Relaxed structures from a DFT study of randomly placed Co vacancies in CoSi (P213); 6.2 per 100 lattice sites, or 12% of the Co sites

They can include metastable forms, forms that only their symmetry keeps from distorting, and reference structures, such as a clean host or a free molecule. Many lattices were held, and may come from another functional. Learned potentials proposed many of the starting structures, and made any amorphous part.

A periodic cell (84 Co and 96 Si atoms), relaxed in PBEsol with the lattice free:
180
Lattice="0.0001 -8.7191 -8.718 0.0091 -8.7276 8.7264 -13.0763 0.0069 -0.0067" pbc="T T T"
Co -8.06 -8.084 -8.081
Si -1.542 -7.99 -7.305
Co -0.654 -10.256 -7.177
Si -10.207 -8.031 -7.211
Si -5.835 -8.041 -7.216
Co -4.984 -10.293 -7.127
Co -7.154 -9.37 -5.883
Co -11.536 -9.34 -5.907
Co -2.79 -9.295 -5.898
Si -12.395 -11.56 -5.846
Si -3.663 -11.58 -5.848
Si -7.974 -11.546 -5.805
Si -12.411 -7.208 -5.842
Si -8.03 -7.206 -5.826
Si -3.645 -7.194 -5.82
Co -10.264 -11.524 -4.983
Co -1.544 -11.536 -4.989
Si -9.402 -9.397 -5.029
Si -5.06 -9.433 -5.003
Si -0.701 -9.38 -5.037
Co -10.273 -7.183 -4.955
Co -5.902 -7.166 -4.986
Si -9.412 -5.061 -5.012
Si -0.706 -5.047 -5.032
Co -3.776 -12.474 -3.748
Co -12.447 -12.439 -3.709
Co -8.06 -12.429 -3.717
Si -7.152 -10.268 -3.722
Si -2.844 -10.198 -3.678
Co -12.474 -8.077 -3.731
Co -8.08 -8.104 -3.708
Co -3.683 -8.057 -3.719
Si -11.653 -5.873 -3.657
Si -2.771 -5.907 -3.732
Co -3.744 -3.723 -3.713
Si -11.55 -10.171 -3.612
Si -7.189 -5.815 -3.596
Si -5.866 -12.352 -2.91
Si -1.512 -12.394 -2.858
Si -1.465 -7.952 -2.857
Si -1.484 -3.665 -2.877
Si -10.235 -3.642 -2.921
Co -9.353 -14.605 -2.806
Co -0.633 -14.648 -2.753
Si -10.225 -12.379 -2.846
Co -9.362 -10.26 -2.786
Co -4.989 -10.263 -2.827
Co -0.597 -10.295 -2.753
Si -10.279 -8.105 -2.788
Si -5.861 -8.024 -2.848
Co -9.319 -5.918 -2.782
Co -4.99 -5.903 -2.803
Si -5.876 -3.725 -2.804
Co -7.124 -13.719 -1.564
Si -12.429 -7.193 -1.574
Co -11.549 -5.001 -1.571
Co -2.771 -4.998 -1.606
Si -3.741 -2.806 -1.569
Si -12.373 -15.947 -1.488
Si -3.711 -15.877 -1.518
Co -11.528 -13.709 -1.521
Co -2.794 -13.701 -1.536
Si -12.388 -11.574 -1.466
Si -8.038 -11.58 -1.476
Si -3.634 -11.57 -1.461
Co -7.178 -9.351 -1.518
Co -2.798 -9.39 -1.539
Si -3.661 -7.219 -1.498
Si -12.397 -2.862 -1.506
Si -7.987 -2.909 -1.547
Si -8.054 -7.26 -1.442
Co -5.888 -15.883 -0.651
Si -9.399 -13.757 -0.665
Si -4.998 -13.792 -0.736
Si -0.713 -9.478 -0.655
Si -5.053 -9.412 -0.658
Si -9.388 -9.348 -0.658
Co -10.269 -7.194 -0.652
Co -1.529 -7.171 -0.654
Si -0.647 -5.089 -0.743
Si -9.397 -5.039 -0.705
Si -5.084 -5.02 -0.728
Co -5.901 -2.824 -0.668
Co -1.561 -2.823 -0.662
Si -9.382 -0.697 -0.684
Si -0.688 -0.692 -0.693
Co -10.239 -15.911 -0.626
Si -0.708 -13.834 -0.632
Co -10.273 -11.475 -0.587
Co -5.9 -11.543 -0.624
Co -5.949 -7.154 -0.606
Co -10.257 -2.823 -0.645
Co -12.476 -16.796 0.619
Co -3.704 -16.799 0.606
Si -2.787 -14.637 0.634
Co -3.682 -12.463 0.634
Co -12.475 -12.442 0.621
Co -8.082 -12.435 0.642
Si -2.798 -10.287 0.632
Co -12.46 -8.089 0.585
Co -3.704 -8.092 0.626
Co -12.438 -3.721 0.637
Co -8.075 -3.74 0.594
Co -3.728 -3.714 0.606
Si -11.565 -14.571 0.689
Si -7.199 -14.578 0.695
Si -11.565 -10.19 0.685
Si -7.327 -10.188 0.678
Si -11.575 -5.861 0.678
Si -7.24 -5.859 0.664
Si -2.871 -5.84 0.657
Si -11.578 -1.492 0.682
Si -7.201 -1.503 0.685
Si -2.86 -1.486 0.671
Si -10.2 -8.061 1.435
Co -4.962 -14.629 1.546
Si -5.843 -12.404 1.496
Si -1.506 -12.354 1.485
Si -10.15 -12.347 1.543
Co -4.979 -10.284 1.54
Co -0.633 -10.261 1.548
Si -5.834 -8.064 1.492
Si -1.5 -8.031 1.505
Co -9.322 -5.937 1.531
Co -5.011 -5.905 1.533
Co -0.641 -5.905 1.543
Si -10.203 -3.666 1.504
Si -5.865 -3.687 1.474
Si -1.503 -3.685 1.474
Co -9.34 -1.55 1.547
Co -9.343 -14.633 1.559
Co -0.627 -14.647 1.566
Co -11.494 -13.666 2.803
Co -7.177 -13.692 2.829
Co -2.784 -13.744 2.834
Si -8.085 -11.532 2.816
Co -11.492 -9.354 2.799
Co -7.185 -9.36 2.769
Co -2.815 -9.362 2.815
Si -8.054 -7.275 2.847
Co -11.525 -4.987 2.814
Co -7.167 -4.969 2.817
Co -2.822 -4.999 2.822
Si -3.673 -11.584 2.883
Si -12.318 -11.538 2.886
Si -12.39 -7.211 2.855
Si -3.679 -7.213 2.87
Si -9.396 -9.514 3.637
Si -5.039 -13.762 3.681
Co -1.536 -11.52 3.737
Si -5.038 -9.426 3.691
Si -0.694 -9.394 3.702
Co -10.264 -7.178 3.716
Co -1.546 -7.167 3.739
Si -5.06 -5.055 3.689
Si -9.395 -5.035 3.673
Si -0.696 -5.04 3.692
Co -5.908 -11.519 3.777
Co -5.905 -7.173 3.753
Co -12.421 -12.451 4.974
Co -8.088 -12.451 4.992
Si -11.495 -10.267 4.977
Co -12.418 -8.084 4.989
Co -8.075 -8.094 4.999
Co -3.747 -8.095 5.004
Si -7.222 -5.856 5.043
Si -11.577 -5.847 5.044
Si -2.925 -10.254 5.091
Si -7.192 -10.212 5.065
Si -2.911 -5.896 5.109
Si -10.2 -8.044 5.845
Co -9.34 -10.273 5.887
Co -0.61 -10.264 5.896
Si -5.809 -7.959 5.896
Si -1.484 -8.034 5.867
Co -11.514 -9.369 7.17
Co -7.113 -9.36 7.157
Co -2.805 -9.319 7.162
Si -8.021 -7.223 7.221
Si -4.99 -9.448 7.979

A periodic cell (84 Co and 96 Si atoms), relaxed in PBEsol with the lattice free:
180
Lattice="4.3639 -8.7212 4.363 13.0837 4.3586 0.004 0.0037 4.3594 13.0826" pbc="T T T"
Co 5.025 0.63 0.652
Si 10.206 2.843 0.699
Si 2.89 0.676 1.505
Si 11.59 0.671 1.507
Co 3.763 -1.556 1.58
Si 7.176 0.618 1.574
Co 8.072 2.796 1.552
Co 12.464 2.817 1.553
Co 10.272 -0.651 2.836
Co 1.546 -0.613 2.776
Si 13.8 1.42 2.821
Si 5.089 1.463 2.845
Co 10.265 3.731 2.812
Si 5.062 -2.876 2.863
Si 9.444 -2.836 2.907
Si 9.383 1.473 2.926
Si 3.639 -5.03 3.644
Si 8.049 -5.048 3.683
Co 2.801 -2.844 3.701
Co 7.155 -2.766 3.743
Co 15.892 -2.809 3.747
Si 12.344 -0.755 3.712
Si 3.683 -0.689 3.67
Si 8.098 -0.61 3.717
Co 2.825 1.545 3.739
Co 7.185 1.535 3.729
Co 11.5 1.547 3.749
Si 8.042 3.693 3.67
Si 12.411 3.674 3.668
Co 13.715 0.597 4.949
Si 10.247 -5.844 5.04
Co 4.997 -3.73 5.004
Co 9.371 -3.724 4.979
Co 13.683 -3.731 4.977
Si 1.499 -1.51 5.034
Si 5.858 -1.486 5.047
Si 10.252 -1.543 4.984
Si 14.576 -1.505 5.045
Co 0.622 0.618 5.015
Co 5.007 0.614 4.953
Si 5.849 -5.86 5.05
Si 5.928 2.921 5.095
Si 10.25 2.9 5.116
Si 2.855 -3.696 5.843
Si 16.011 -3.721 5.832
Si 11.555 -3.644 5.768
Si 7.265 0.651 5.807
Co 3.75 -5.953 5.911
Co 8.112 -5.899 5.91
Si 7.236 -3.68 5.876
Co 3.719 -1.558 5.902
Co 12.446 -1.571 5.922
Co 8.122 -1.524 5.882
Si 2.872 0.685 5.864
Si 11.587 0.685 5.859
Co 3.789 2.821 5.925
Co 8.128 2.783 5.92
Co 12.44 2.808 5.911
Si 11.511 4.976 5.939
Co 10.284 -0.633 7.133
Si 5.044 -7.234 7.246
Co 5.902 -5.001 7.198
Co 10.31 -4.94 7.181
Si 5.046 -2.859 7.238
Si 13.768 -2.869 7.241
Co 1.546 -0.637 7.179
Co 5.914 -0.633 7.182
Co 14.627 -0.636 7.18
Si 0.682 1.506 7.232
Si 5.071 1.499 7.221
Si 9.417 1.492 7.204
Si 13.749 1.484 7.232
Si 9.455 -2.827 7.259
Si 8.074 -5.045 8.048
Si 3.683 -0.688 8.037
Si 8.058 -0.685 8.032
Si 3.663 3.686 8.036
Si 7.978 3.714 8.003
Si 12.339 3.722 7.998
Si 3.656 -5.053 8.061
Co 2.809 -2.794 8.127
Co 7.196 -2.815 8.097
Co 15.894 -2.831 8.12
Si 12.344 -0.772 8.095
Co 2.831 1.548 8.084
Co 7.156 1.583 8.079
Co 11.512 1.584 8.083
Co 11.511 5.92 8.116
Co 9.372 0.63 9.348
Co 9.345 5.001 9.315
Si 5.848 -5.867 9.411
Co 4.986 -3.705 9.368
Co 9.426 -3.714 9.376
Co 13.672 -3.73 9.387
Si 5.828 -1.529 9.447
Si 10.318 -1.547 9.35
Co 4.984 0.599 9.364
Co 13.68 0.592 9.351
Si 1.454 2.845 9.435
Si 5.878 2.888 9.41
Si 10.21 2.891 9.388
Si 14.568 2.867 9.404
Co 13.707 5.018 9.361
Si 14.514 -1.538 9.452
Si 7.259 -3.68 10.233
Si 2.88 0.701 10.224
Si 7.239 0.676 10.215
Si 11.597 0.686 10.21
Si 7.266 5.095 10.248
Si 11.615 5.097 10.241
Si 11.582 -3.714 10.298
Co 16.792 -1.57 10.283
Co 8.128 -1.546 10.271
Si 15.981 0.72 10.253
Co 3.735 2.832 10.268
Co 8.093 2.82 10.267
Co 12.446 2.828 10.26
Co 5.897 -4.987 11.525
Si 4.988 -2.802 11.527
Si 13.729 -2.818 11.528
Co 5.897 -0.643 11.527
Co 10.328 -0.648 11.501
Co 14.608 -0.642 11.522
Co 1.53 3.726 11.543
Co 5.912 3.731 11.548
Co 10.268 3.742 11.534
Co 14.664 3.743 11.496
Si 9.364 5.923 11.528
Si 13.698 5.929 11.519
Si 9.472 -2.909 11.553
Si 5.042 1.5 11.602
Si 9.42 1.497 11.584
Si 13.779 1.509 11.578
Si 3.707 -0.708 12.34
Si 12.445 -0.723 12.334
Co 7.163 -2.807 12.445
Si 8.061 -0.692 12.401
Si 16.748 -0.7 12.418
Co 11.562 1.542 12.447
Co 15.9 1.56 12.427
Si 3.677 3.67 12.421
Si 8.049 3.674 12.401
Si 12.402 3.679 12.397
Co 7.19 5.909 12.432
Co 11.55 5.939 12.427
Co 11.544 -2.811 12.475
Co 2.796 1.545 12.466
Co 7.182 1.539 12.45
Si 12.472 8.059 12.453
Co 4.96 -3.754 13.711
Co 9.363 -3.746 13.677
Co 4.992 0.622 13.729
Co 9.368 0.641 13.724
Co 13.714 0.597 13.72
Si 1.464 2.913 13.736
Co 9.357 4.986 13.719
Co 13.717 4.978 13.71
Si 5.862 -1.505 13.78
Si 10.225 -1.505 13.763
Si 14.528 -1.533 13.821
Si 5.897 2.893 13.826
Si 10.235 2.857 13.771
Si 14.622 2.911 13.808
Si 7.219 -3.671 14.584
Co 8.101 -1.55 14.648
Co 3.715 -1.541 14.642
Si 2.804 0.623 14.613
Si 7.231 0.7 14.601
Si 11.618 0.671 14.574
Si 15.939 0.691 14.585
Co 8.076 2.834 14.667
Co 12.487 2.795 14.679
Si 9.425 -2.862 15.942
Co 5.922 -0.652 15.908
Co 10.335 -0.6 15.877
Co 14.662 -0.632 15.901
Si 5.005 -2.919 15.998
Si 13.759 1.495 15.965
Si 12.437 -0.727 16.697
Co 7.147 -2.83 16.846

A periodic cell (84 Co and 96 Si atoms), relaxed in PBEsol with the lattice free:
180
Lattice="-0.0046 -8.7213 -8.7209 -0.0062 -8.7222 8.7218 -13.1152 -4.3689 0.0014" pbc="T T T"
Co -12.509 -12.428 -8.075
Si -2.83 -10.247 -8.098
Si -10.255 -12.398 -7.212
Co -0.661 -10.273 -7.206
Co -5.04 -10.24 -7.168
Si -1.487 -7.998 -7.211
Co -11.586 -13.7 -5.887
Co -7.175 -13.746 -5.876
Si -12.494 -11.568 -5.879
Si -8.055 -11.578 -5.868
Si -3.704 -11.571 -5.858
Co -2.805 -9.353 -5.915
Si -3.671 -7.226 -5.882
Si -9.475 -9.383 -5.107
Si -5.088 -9.374 -5.077
Si -9.444 -13.768 -5.022
Si -5.092 -13.833 -5.006
Co -10.362 -11.51 -4.982
Co -5.953 -11.496 -5.001
Co -1.55 -11.512 -4.997
Si -0.627 -9.335 -4.987
Co -5.912 -7.188 -4.983
Co -1.526 -7.162 -5.012
Co -12.488 -8.112 -3.775
Co -8.099 -8.119 -3.773
Co -12.494 -16.809 -3.721
Si -7.166 -14.669 -3.701
Si -2.881 -14.591 -3.69
Si -11.663 -14.525 -3.708
Co -8.082 -12.471 -3.736
Co -3.76 -12.454 -3.729
Si -11.651 -10.225 -3.704
Si -7.253 -10.217 -3.688
Si -2.886 -10.23 -3.674
Co -3.726 -8.09 -3.731
Si -2.869 -5.84 -3.689
Si -10.226 -12.419 -2.879
Si -1.517 -12.398 -2.863
Si -10.256 -8.062 -2.886
Si -5.872 -8.056 -2.863
Si -1.456 -8.082 -2.906
Si -1.504 -3.646 -2.858
Si -10.259 -16.757 -2.849
Co -9.355 -14.658 -2.807
Co -4.987 -14.678 -2.802
Co -0.676 -14.638 -2.811
Si -5.867 -12.419 -2.848
Co -9.385 -10.269 -2.839
Co -5.02 -10.281 -2.809
Co -0.644 -10.276 -2.784
Co -4.996 -5.904 -2.815
Co -0.636 -5.944 -2.809
Co -7.188 -18.043 -1.566
Co -11.565 -13.703 -1.587
Co -2.808 -4.929 -1.555
Co -11.576 -18.082 -1.521
Si -3.676 -16.077 -1.534
Si -12.429 -15.949 -1.496
Co -7.157 -13.77 -1.528
Co -2.82 -13.688 -1.546
Si -12.446 -11.611 -1.492
Si -8.059 -11.613 -1.511
Co -11.586 -9.366 -1.545
Co -7.206 -9.369 -1.539
Co -2.815 -9.389 -1.529
Si -12.43 -7.219 -1.487
Si -8.054 -7.224 -1.49
Si -3.676 -7.227 -1.512
Co -7.191 -4.994 -1.536
Si -8.054 -15.975 -1.368
Si -3.66 -11.565 -1.433
Si -5.086 -18.11 -0.75
Si -5.059 -13.851 -0.656
Si -9.421 -13.8 -0.675
Si -0.72 -13.782 -0.661
Si -9.434 -9.412 -0.688
Si -5.065 -9.421 -0.676
Si -9.432 -5.047 -0.673
Si -5.052 -5.022 -0.69
Si -0.71 -5.03 -0.688
Co -10.301 -20.242 -0.609
Si -9.385 -18.072 -0.611
Co -10.294 -15.923 -0.606
Co -1.582 -15.904 -0.614
Co -10.292 -11.557 -0.642
Co -5.926 -11.525 -0.587
Si -0.726 -9.462 -0.65
Co -10.29 -7.193 -0.636
Co -5.904 -7.175 -0.637
Co -1.571 -7.181 -0.642
Co -5.946 -2.762 -0.642
Co -12.532 -16.864 0.625
Co -3.782 -16.856 0.594
Si -7.181 -14.629 0.639
Co -12.485 -12.463 0.643
Co -8.114 -12.471 0.634
Co -12.52 -8.087 0.611
Co -3.75 -8.133 0.625
Co -8.101 -3.728 0.639
Co -3.734 -3.674 0.606
Si -7.266 -18.737 0.696
Si -11.608 -14.599 0.678
Si -2.908 -14.606 0.675
Co -3.735 -12.443 0.655
Si -2.814 -10.301 0.663
Si -11.621 -10.231 0.682
Si -7.26 -10.231 0.692
Co -8.099 -8.083 0.65
Si -11.638 -5.86 0.667
Si -7.232 -5.866 0.704
Si -2.868 -5.822 0.662
Si -11.646 -18.945 0.817
Si -1.541 -3.636 1.447
Si -10.285 -16.854 1.511
Co -9.324 -14.706 1.542
Co -5.048 -14.663 1.533
Si -10.241 -12.413 1.499
Si -1.522 -12.379 1.455
Si -5.837 -12.346 1.533
Co -9.386 -10.264 1.55
Co -0.623 -10.293 1.531
Si -10.241 -8.037 1.513
Si -5.846 -8.034 1.514
Si -1.514 -8.039 1.492
Co -0.648 -5.902 1.54
Si -5.898 -3.645 1.504
Co -9.357 -18.989 1.552
Si -5.934 -16.792 1.568
Co -9.392 -5.909 1.563
Co -4.997 -5.912 1.572
Si -12.392 -16.06 2.806
Si -7.989 -15.982 2.831
Co -11.561 -13.738 2.801
Co -7.177 -13.714 2.811
Co -2.821 -13.708 2.789
Si -3.754 -11.501 2.826
Co -11.577 -9.365 2.816
Co -2.835 -9.377 2.787
Co -7.14 -9.334 2.796
Co -2.828 -4.984 2.807
Si -12.442 -11.598 2.875
Si -8.061 -11.593 2.852
Si -12.443 -7.226 2.856
Si -8.017 -7.199 2.919
Si -3.674 -7.235 2.852
Si -5.026 -9.433 3.613
Co -10.306 -15.939 3.692
Si -9.416 -13.783 3.667
Si -5.054 -13.751 3.687
Si -0.703 -13.786 3.652
Co -10.297 -11.547 3.728
Co -5.928 -11.509 3.737
Co -1.578 -11.506 3.735
Si -9.431 -9.405 3.687
Si -0.679 -9.42 3.679
Co -10.308 -7.182 3.738
Co -1.556 -7.205 3.737
Si -0.702 -5.039 3.675
Si -11.612 -14.592 5.027
Si -7.243 -14.573 5.046
Co -12.498 -12.464 5.018
Co -8.112 -12.446 4.998
Co -3.769 -12.399 4.999
Si -7.257 -10.221 5.036
Co -8.081 -8.092 4.992
Co -3.764 -8.137 4.981
Si -11.632 -10.23 5.063
Si -2.883 -10.209 5.234
Si -5.873 -8.052 5.782
Co -9.388 -14.652 5.897
Si -10.25 -12.397 5.871
Si -5.856 -12.331 5.898
Co -0.636 -10.285 5.94
Co -9.392 -10.249 5.924
Si -1.564 -8.113 5.924
Co -11.571 -13.716 7.183
Si -8.074 -11.57 7.236
Si -3.783 -11.482 7.201
Si -12.443 -11.572 7.253
Si -0.797 -9.41 8.023
